Relaxed structures: amorphous Si54B38Zr8 oxide

A learned potential made each cell by melting and quenching, and DFT then relaxed it at 0 K.

A cell of the glass, with its volume free (B14O65Si19Zr3), relaxed in r2SCAN+rVV10:
101
Lattice="11.3314 0 0 0 11.3314 0 0 0 11.3314" pbc="T T T"
B 9.544 3.61 0.201
O 3.449 2.181 0.271
Si 0.793 8.576 0.527
O 10.536 8.634 0.477
Si 7.901 10.336 0.636
O 8.783 4.605 0.719
O 5.775 6.538 0.74
O 0.283 0.469 0.809
O 8.987 0.171 0.909
O 9.984 2.565 0.921
O 3.546 7.372 0.878
O 6.404 10.798 1.029
Si 9.245 7.854 1.084
O 1.234 7.154 1.162
O 1.516 9.816 1.229
B 1.384 11.187 1.327
Si 10.236 1.057 1.442
B 2.498 6.679 1.402
B 4.841 7.253 1.402
O 8.224 9.015 1.526
Si 3.455 1.725 1.816
O 2.382 0.529 1.952
O 2.722 5.526 2.082
O 4.919 1.233 2.274
O 9.681 6.986 2.346
Si 5.786 11.212 2.479
O 5.122 7.894 2.556
O 3.053 2.979 2.742
O 10.46 1.05 3.033
O 4.757 10.142 3.118
Si 2.482 4.397 3.195
B 4.359 8.848 3.205
O 0.879 4.241 3.439
O 7.051 0.088 3.461
Si 9.553 6.671 3.896
O 3.205 8.538 3.871
O 9.786 5.044 4.103
Si 11.137 4.352 4.604
O 3.135 4.864 4.586
O 8.126 6.946 4.569
O 10.772 7.385 4.668
Zr 10.816 0.598 4.927
O 10.98 9.98 4.902
Si 7.29 0.368 5.048
B 2.893 8.133 5.157
O 1.557 0.714 5.349
O 8.836 0.552 5.412
O 6.427 1.707 5.366
O 10.893 2.891 5.43
O 5.147 3.956 5.415
B 3.91 4.453 5.626
Si 0.05 8.579 5.573
O 1.636 8.376 5.656
O 3.817 7.519 5.919
O 6.548 10.507 5.889
O 0.278 5.043 6.035
O 7.685 3.941 6.081
Si 6.325 3.093 6.151
Zr 7.879 5.904 6.254
O 3.911 10.855 6.29
Si 2.635 0.498 6.504
Si 11.271 3.692 6.887
O 3.379 4.53 6.914
O 3.313 1.91 7.005
O 6.215 6.404 6.987
Si 5.373 10.596 7.006
O 10.759 8.585 7.108
O 10.877 0.678 7.216
O 9.326 6.69 7.345
O 5.952 2.832 7.722
O 1.185 3.157 7.722
Si 2.812 3.255 7.743
Zr 4.672 7.375 7.714
B 9.73 7.917 7.745
O 5.316 9.221 7.846
O 10.016 3.749 7.866
O 1.816 11.242 7.85
O 5.711 0.462 8.038
B 0.535 0.122 8.13
O 8.654 10.721 8.34
O 2.595 7.59 8.426
Si 9.788 0.483 8.491
B 5.676 1.733 8.497
O 9.096 8.456 8.857
O 9.207 1.863 9.049
B 9.715 3.146 9.061
B 8.57 9.643 9.224
O 3.196 3.36 9.286
B 1.937 8.096 9.332
O 11.146 11.247 9.291
O 4.935 6.464 9.514
O 5.347 1.949 9.812
O 9.915 3.812 10.202
O 1.239 8.613 10.257
Si 4.253 2.955 10.448
O 7.208 5.253 10.378
O 7.972 9.86 10.422
Si 5.656 5.666 10.682
O 4.876 4.296 11.068
B 8.221 5.581 11.236
O 8.646 6.869 11.299

A cell of the glass, with its volume free (B14O67Si20Zr3), relaxed in r2SCAN+rVV10:
104
Lattice="11.1831 0 0 0 11.1831 0 0 0 11.1831" pbc="T T T"
O 5.937 9.73 0.028
B 10.105 5.963 0.087
O 1.328 8.076 0.528
O 3.12 5.967 0.561
Si 4.506 9.253 0.552
O 0.28 2.522 0.682
O 0.946 11.084 0.735
O 3.556 10.537 0.832
Si 10.966 1.005 0.944
O 3.656 3.313 0.889
O 10.168 6.981 0.979
Si 0.133 4.014 1.241
O 6.659 4.728 1.247
Si 0.249 7.713 1.721
Si 2.268 11.007 1.673
O 4.76 8.379 1.885
O 9.939 4.167 2.094
O 2.399 1.352 2.194
Si 3.613 2.403 2.23
O 1.387 4.417 2.172
O 4.935 1.49 2.443
B 7.32 4.368 2.368
O 10.479 0.867 2.473
O 1.179 6.756 2.637
B 1.892 5.605 2.667
O 10.719 8.786 2.694
O 7.142 3.111 2.878
O 2.081 10.038 2.944
B 9.457 5.052 3.028
O 8.121 5.259 3.06
O 3.08 5.638 3.334
Si 5.01 8.714 3.441
B 7.788 2.099 3.484
O 3.478 3.305 3.546
O 7.175 0.889 3.638
B 9.816 0.979 3.621
O 5.246 10.317 3.602
Si 5.553 0.702 3.713
O 9.1 2.138 3.939
B 3.748 4.591 3.867
O 10.305 5.722 3.874
O 6.314 7.965 4.004
O 3.647 8.328 4.229
Si 2.401 9.358 4.383
O 9.794 11.147 4.538
Zr 10.314 9.093 4.637
O 4.745 4.832 4.768
O 8.422 8.549 4.924
O 1.065 8.728 4.996
O 5.084 1.317 5.138
B 7.103 8.274 5.093
Si 10.829 5.628 5.382
O 2.893 10.488 5.436
O 1.236 5.305 5.53
O 10.517 7.104 6.05
O 9.937 4.536 6.119
B 4.601 5.101 6.08
O 6.528 8.322 6.335
Zr 9.018 0.672 6.498
O 6.998 0.336 6.647
Si 5.501 1.046 6.696
O 10.568 2.011 6.75
B 2.016 5.215 6.67
O 3.376 5.236 6.691
O 10.378 10.184 6.744
O 5.751 5.182 6.801
O 8.197 2.645 6.902
Si 3.241 10.222 6.995
Si 9.68 3.304 7.104
O 4.023 8.803 7.239
O 4.295 0.19 7.395
B 10.488 7.276 7.451
O 5.632 2.355 7.647
Si 5.558 8.413 7.62
O 1.818 10.214 7.792
O 1.38 5.125 7.884
B 6.213 5.817 7.898
Si 0.266 9.777 7.927
O 0.134 8.162 8.025
O 9.597 6.553 8.144
O 5.651 6.968 8.359
O 7.327 5.262 8.492
O 8.923 0.858 8.635
O 9.557 3.932 8.632
O 6.147 9.501 8.625
Zr 7.202 2.263 8.838
Si 8.862 5.385 8.962
B 2.046 5.37 9.082
O 10.867 10.392 9.307
O 1.996 6.662 9.532
O 2.713 4.374 9.75
O 6.509 0.676 9.775
Si 9.472 11.03 9.796
Si 6.71 10.271 9.91
O 8.307 9.937 10.061
O 7.19 3.399 10.498
O 8.988 5.79 10.514
O 5.212 4.699 10.566
O 3.73 8.313 10.661
Si 2.524 7.276 10.939
O 9.734 0.689 11.148
Si 3.681 4.578 11.062
B 6.378 4.243 11.169
O 11.156 5.054 11.176

A cell of the glass, with its volume free (B14O67Si20Zr3), relaxed in r2SCAN+rVV10:
104
Lattice="11.297 0 0 0 11.297 0 0 0 11.297" pbc="T T T"
O 5.681 4.427 0.133
O 7.915 8.727 0.328
O 8.691 11.24 0.33
O 10.329 2.959 0.474
B 8.977 3.113 0.613
Si 0.306 3.898 0.686
O 3.874 10.419 0.672
O 3.766 5.302 0.917
O 0.788 7.73 1.112
B 5.07 4.916 1.298
O 11.076 5.25 1.369
O 1.404 3.058 1.521
B 8.775 11.216 1.698
O 8.423 3.421 1.81
Si 7.337 8.936 1.837
O 5.734 8.957 1.817
Si 0.161 6.619 2.117
Si 4.501 9.968 2.081
O 9.699 0.729 2.291
O 8.014 10.324 2.414
O 5.643 5.02 2.514
B 1.78 2.286 2.563
O 10.05 7.248 2.618
O 7.749 7.726 2.803
O 3.092 2.3 2.931
B 8.773 6.831 2.876
O 3.299 9.222 2.875
O 5.088 11.224 2.916
O 0.828 1.48 3.261
Si 8.687 3.995 3.294
O 8.425 5.588 3.266
O 1.167 6.242 3.3
Si 10.729 0.552 3.507
O 11.03 10.276 3.71
O 10.188 3.817 3.867
O 6.723 1.162 4
Si 5.022 4.944 4.011
O 3.609 5.713 4.046
B 6.02 11.277 3.955
B 3.726 2.455 4.149
O 7.649 3.304 4.301
O 4.71 3.387 4.354
Si 2.058 5.481 4.402
Si 2.863 9.169 4.423
O 1.676 3.914 4.516
O 1.391 8.533 4.597
B 7.032 2.199 4.812
O 6.184 10.237 4.802
O 10.238 1.19 4.89
Si 0.025 9.289 4.973
O 2.766 10.685 4.986
Zr 0.049 2.879 5.122
O 6.029 5.647 5.075
O 3.444 1.638 5.204
O 10.155 8.225 5.324
O 3.93 8.331 5.274
B 2.557 0.635 5.407
B 7.122 6.172 5.677
O 1.776 6.102 5.866
O 7.233 7.57 5.979
O 1.382 0.991 6.095
O 6.723 2.212 6.141
O 8.266 5.529 6.114
Zr 5.507 8.943 6.217
O 0.24 10.152 6.337
B 0.421 0.139 6.712
Zr 9.196 7.191 6.68
O 10.925 3.239 7.004
O 4.715 10.445 7.236
Si 1.679 6.219 7.445
O 0.076 6.67 7.637
O 11.02 0.652 7.743
Si 6.768 1.768 7.659
O 7.595 0.345 7.816
O 5.28 7.774 7.881
O 2.671 7.314 8.072
Si 11.035 2.202 8.248
O 1.904 4.802 8.169
O 5.269 1.509 8.262
O 7.549 2.847 8.569
O 9.496 7.505 8.645
Si 4.861 11.264 8.607
B 10.823 7.246 8.803
Si 4.098 7.426 8.888
B 7.408 10.786 8.874
O 1.185 2.405 8.976
O 9.796 2.405 9.231
O 8.478 10.061 9.321
Si 1.884 3.787 9.425
O 6.164 10.638 9.434
B 8.511 2.741 9.537
O 3.527 11.099 9.51
O 4.367 6.002 9.612
O 0.345 7.475 9.846
O 3.384 3.627 10.023
O 3.916 8.533 10.06
O 0.956 4.406 10.594
Si 3.24 9.904 10.581
Si 4.259 4.825 10.683
O 8.154 2.978 10.829
O 1.653 9.627 10.761
Si 8.866 9.803 10.862
Si 0.483 8.561 11.058
O 10.395 9.372 11.079

A cell of the glass, with its volume free (B14O67Si20Zr3), relaxed in r2SCAN+rVV10:
104
Lattice="11.3327 0 0 0 11.3327 0 0 0 11.3327" pbc="T T T"
O 10.478 2.29 0.54
O 10.409 6.884 0.764
Si 4.242 4.882 0.914
O 5.541 5.824 1
O 7.168 7.852 1.007
O 11.093 10.372 0.956
Si 7.096 6.238 1.132
Si 7.637 9.386 1.141
O 3.018 5.901 1.262
Si 2.645 7.458 1.329
O 1.098 7.607 1.743
B 11.325 6.787 1.761
O 6.494 10.344 1.757
O 4.359 3.639 1.935
Si 10.803 1.82 2.037
O 1.02 1.356 2.149
O 8.909 9.444 2.138
Si 10.205 10.382 2.292
O 2.233 10.671 2.295
O 3.534 8.317 2.368
O 9.808 0.624 2.496
O 7.685 5.679 2.53
O 5.746 1.404 2.597
O 11.201 5.849 2.743
B 1.849 0.545 2.849
O 10.577 3.094 3.005
Si 5.942 11.184 3.01
Si 5.127 2.822 3.106
Si 3.205 9.673 3.183
O 4.516 10.551 3.429
O 11.095 9.879 3.551
O 6.333 3.715 3.672
Si 7.038 5.15 3.949
O 2.279 0.868 4.115
B 10.91 5.813 4.056
O 4.019 2.498 4.236
B 10.792 3.284 4.32
O 5.87 6.187 4.392
O 6.815 10.991 4.373
O 2.529 9.241 4.568
B 3.28 1.513 4.81
O 10.94 4.58 4.785
O 10.508 6.821 4.84
O 6.185 8.486 4.818
B 10.811 9.526 4.844
O 8.14 5.009 5.105
O 10.868 2.252 5.21
B 5.711 7.263 5.221
O 9.527 9.403 5.256
Si 6.379 9.935 5.546
B 1.825 9.632 5.676
O 0.483 9.441 5.769
O 3.521 1.18 6.108
Zr 9.568 5.781 6.329
O 5.031 10.392 6.269
O 5.075 7.108 6.422
Si 8.889 9.019 6.703
O 7.484 9.832 6.719
Si 10.731 2.126 6.818
O 8.628 7.433 6.82
O 2.445 10.176 6.759
Si 3.76 11.12 6.904
O 10.213 0.668 7.228
O 9.585 3.258 7.243
O 0.801 2.389 7.559
O 11.051 5.82 7.666
O 9.815 9.522 7.925
Zr 5.036 6.389 8.242
O 4.984 4.437 8.356
O 3.991 0.071 8.472
Si 10.232 10.967 8.496
O 1.572 4.654 8.57
O 8.38 5.017 8.597
Si 8.824 3.444 8.694
B 0.484 5.482 8.718
Si 1.57 3.061 8.821
O 7.587 2.458 8.888
O 3.106 2.631 8.92
O 6.675 6.91 9.167
O 3.905 9.231 9.345
O 0.288 11.034 9.295
O 9.082 0.153 9.51
Si 4.398 3.42 9.479
O 3.625 6.923 9.522
B 3.596 10.596 9.507
B 6.703 1.812 9.732
Si 8.025 6.219 9.69
O 9.909 3.285 9.848
O 9.252 7.249 9.779
O 5.484 2.339 9.956
O 0.198 5.862 10.006
B 3.448 8.147 10.041
O 0.823 2.653 10.221
O 0.26 8.443 10.205
B 8.046 11.129 10.302
O 6.969 0.641 10.385
Si 10.696 7.162 10.502
O 2.852 11.001 10.546
B 10.869 2.736 10.655
O 3.988 4.289 10.781
Zr 1.062 10.113 10.865
O 8.06 9.966 11.02
O 7.822 5.559 11.166
O 2.771 8.317 11.252
